Relaxed point defects in Hg2CdTe2Se (Cmc21)

Each is one defect in a periodic cell, named by the atoms that it adds and removes. Nearby atoms may have rearranged, and its site needn't be the most stable one. Unless it was free, the lattice is the bulk crystal's, which may come from another functional.

One Cd vacancy (Cd7Hg16Se8Te16), relaxed in r2SCAN+rVV10:
47
Lattice="0 -7.8 7.412 0 -15.6001 0 13.5337 -31.2001 0" pbc="T T T"
Hg 11.52 -29.779 0.025
Hg 2.014 -14.179 0.025
Hg 4.521 -25.978 0.07
Hg 9.013 -25.978 0.07
Te 9.016 -36.432 0.849
Te 4.518 -20.832 0.849
Te 11.366 -40.301 0.924
Te 11.339 -32.499 0.915
Te 9.006 -28.672 0.893
Se 6.767 -24.681 0.857
Te 2.195 -16.899 0.915
Se 6.767 -16.883 0.87
Te 4.528 -13.072 0.893
Te 2.168 -9.101 0.924
Se 0 -5.162 0.876
Se 0 -12.922 1.121
Cd 6.767 -32.374 3.534
Cd 6.767 -24.542 3.511
Cd 0 -5.06 3.51
Hg 9 -36.43 3.679
Hg 4.534 -20.83 3.679
Hg 11.517 -40.437 3.806
Hg 11.36 -32.388 3.794
Hg 4.463 -28.737 3.762
Hg 9.071 -28.737 3.762
Hg 2.174 -16.788 3.794
Hg 2.017 -9.237 3.806
Te 11.604 -45.302 4.478
Te 4.541 -25.979 4.549
Te 8.993 -25.979 4.549
Te 1.93 -14.101 4.478
Te 11.341 -37.711 4.605
Te 9.01 -33.751 4.616
Se 6.767 -29.922 4.572
Te 2.193 -22.111 4.605
Se 6.767 -22.1 4.558
Se 0 -18.232 4.586
Te 4.524 -18.151 4.616
Se 0 -10.726 4.562
Hg 11.379 -45.481 7.241
Cd 6.767 -37.84 7.22
Cd 6.767 -30.033 7.237
Cd 0 -18.439 7.236
Hg 2.155 -14.28 7.241
Cd 0 -10.521 7.186
Hg 8.992 -41.525 7.372
Hg 4.541 -25.924 7.372

One interstitial Ag atom (AgCd8Hg16Se8Te16), relaxed in r2SCAN+rVV10 with the lattice free:
49
Lattice="0 -7.8429 7.3978 -0.0002 -0.0035 -14.7992 13.6834 -0.0068 -29.5987" pbc="T T T"
Se 13.673 -2.642 -39.798
Cd 13.672 -2.839 -37.149
Se 13.67 -5.297 -36.194
Te 11.433 -1.423 -36.145
Cd 13.67 -5.25 -33.562
Hg 11.261 -1.541 -33.326
Ag 13.674 -0.141 -32.79
Te 11.449 -6.556 -32.395
Se 13.672 -2.816 -32.437
Cd 13.673 -2.868 -29.79
Hg 11.503 -6.556 -29.535
Hg 9.064 -2.588 -29.48
Te 9.057 -5.334 -28.799
Se 13.672 -5.256 -28.668
Te 11.482 -1.391 -28.743
Cd 6.831 -1.214 -26.057
Hg 8.834 -5.222 -26.013
Cd 13.675 -5.052 -26.007
Hg 11.466 -1.382 -25.903
Te 11.333 -6.482 -25.078
Te 9.071 -2.613 -25.031
Cd 6.83 -6.723 -22.331
Hg 11.44 -6.55 -22.249
Hg 4.632 -2.657 -22.185
Hg 9.03 -2.655 -22.184
Se 6.83 -1.334 -21.368
Te 9.07 -5.332 -21.319
Cd 6.831 -1.217 -18.737
Hg 4.596 -5.356 -18.481
Hg 9.065 -5.357 -18.482
Hg 2.4 -1.541 -18.529
Se 6.83 -6.616 -17.663
Te 4.697 -2.674 -17.56
Te 8.966 -2.674 -17.561
Cd 6.83 -6.751 -15.026
Hg 4.596 -2.584 -14.679
Te 4.603 -5.331 -14
Te 2.179 -1.386 -13.943
Se 6.831 -1.323 -13.912
Hg 4.831 -5.219 -11.214
Hg 2.196 -1.376 -11.103
Te 2.332 -6.48 -10.278
Se 6.832 -6.665 -10.204
Te 4.59 -2.61 -10.233
Hg 2.218 -6.544 -7.45
Te 4.589 -5.329 -6.519
Te 2.228 -1.417 -6.547
Te 2.211 -6.547 -2.797
Hg 2.158 -6.55 0.063
